Relaxed surfaces of N27Sc6Ti20Ir (Fm-3m)

Miller indices refer to the conventional cell with roughly a = 12.9 Å. A slab's termination, or an adsorbate's site, needn't be the most stable one. Unless it was free, the lattice is the bulk crystal's, which may come from another functional.

A (100) slab (2 Ir, 54 N, 12 Sc and 40 Ti atoms), relaxed in r2SCAN with the first 36 atoms held:
108
Lattice="9.1021 0 0 0 9.1021 0 0 0 25.6522" pbc="T T F"
N 0 0 11.766
N 3.107 0 11.766
N 5.995 0 11.766
Sc 1.534 1.534 11.766
Ti 4.551 1.5 11.766
Sc 7.568 1.534 11.766
N 0 3.107 11.766
N 3.052 3.052 11.766
N 6.05 3.052 11.766
Ti 1.5 4.551 11.766
Ir 4.551 4.551 11.766
Ti 7.602 4.551 11.766
N 0 5.995 11.766
N 3.052 6.05 11.766
N 6.05 6.05 11.766
Sc 1.534 7.568 11.766
Ti 4.551 7.602 11.766
Sc 7.568 7.568 11.766
Sc 0 0 13.935
N 4.551 1.539 13.896
Ti 3.025 3.025 13.924
Ti 6.077 3.025 13.924
N 1.539 4.551 13.896
N 4.551 4.551 13.886
N 7.563 4.551 13.896
Ti 3.025 6.077 13.924
Ti 6.077 6.077 13.924
N 4.551 7.563 13.896
Ti 3.094 0 13.954
Ti 6.008 0 13.954
N 1.553 1.553 13.963
N 7.549 1.553 13.963
Ti 0 3.094 13.954
Ti 0 6.008 13.954
N 1.553 7.549 13.963
N 7.549 7.549 13.963
N 0 0 7.411
Sc 4.551 4.551 7.417
N 3.031 0 7.456
N 6.071 0 7.456
N 0 3.031 7.456
N 2.999 2.999 7.478
N 6.104 2.999 7.478
N 0 6.071 7.456
N 2.999 6.104 7.478
N 6.104 6.104 7.478
Ti 1.516 1.516 7.588
Ti 4.551 1.479 7.643
Ti 7.586 1.516 7.588
Ti 1.479 4.551 7.643
Ti 7.623 4.551 7.643
Ti 1.516 7.586 7.588
Ti 4.551 7.623 7.643
Ti 7.586 7.586 7.588
Sc 0 0 9.6
Ti 3.101 0 9.615
Ti 6.001 0 9.615
N 1.55 1.55 9.557
N 4.551 1.546 9.638
N 7.552 1.55 9.557
Ti 3.041 3.041 9.608
Ti 6.062 3.041 9.608
Ti 0 3.101 9.615
N 1.546 4.551 9.638
N 4.551 4.551 9.58
N 7.556 4.551 9.638
Ti 0 6.001 9.615
Ti 3.041 6.062 9.608
Ti 6.062 6.062 9.608
N 1.55 7.552 9.557
N 4.551 7.556 9.638
N 7.552 7.552 9.557
N 0 0 15.942
Ti 4.551 1.494 16.018
N 3.001 3.001 16.047
N 6.101 3.001 16.047
Ti 1.494 4.551 16.018
Ti 7.608 4.551 16.018
N 3.001 6.101 16.047
N 6.101 6.101 16.047
Ti 4.551 7.608 16.018
N 3.017 0 16.069
N 6.085 0 16.069
Ti 1.469 1.469 16.067
Ti 7.634 1.469 16.067
N 0 3.017 16.069
Sc 4.551 4.551 16.079
N 0 6.085 16.069
Ti 1.469 7.634 16.067
Ti 7.634 7.634 16.067
Ti 2.998 0 18.048
Ti 6.104 0 18.048
Ti 0 2.998 18.048
Ti 0 6.104 18.048
Ir 0 0 18.211
N 4.551 1.416 18.196
Sc 3.001 3.001 18.218
Sc 6.101 3.001 18.218
N 1.416 4.551 18.196
N 7.686 4.551 18.196
Sc 3.001 6.101 18.218
Sc 6.101 6.101 18.218
N 4.551 7.686 18.196
N 1.514 1.514 18.255
N 7.588 1.514 18.255
N 4.551 4.551 18.282
N 1.514 7.588 18.255
N 7.588 7.588 18.255
